Relaxed structures from a DFT study of gaseous AlH2(SH); name: dihydrido(sulfanyl)aluminium

They can include metastable forms and fragments. An ion may have rearranged or come apart. Learned potentials proposed many of the starting structures.

The neutral form of AlH2(SH) (1 Al, 3 H and 1 S atoms, singlet), relaxed in ωB97X-D3(BJ):
5
pbc="F F F"
Al -0.644 0.09 -0.006
H -0.746 0.233 -1.573
H -1.872 0.18 0.977
S 1.308 -0.255 0.888
H 1.955 -0.247 -0.286

The cation of AlH2(SH) (1 Al, 3 H and 1 S atoms, charge +1, doublet), relaxed in ωB97X-D3(BJ):
5
pbc="F F F"
Al -0.787 0.268 -0.163
H -0.732 0.872 -1.595
H -1.686 -0.321 0.96
S 1.463 0.204 0.649
H 1.743 -1.022 0.15

The anion of AlH2(SH) (1 Al, 3 H and 1 S atoms, charge -1, doublet), relaxed in ωB97X-D3(BJ):
5
pbc="F F F"
Al -0.61 0.531 0.105
H -1.095 0.219 -1.421
H -1.666 0 1.225
S 1.337 -0.631 0.557
H 2.034 -0.118 -0.465
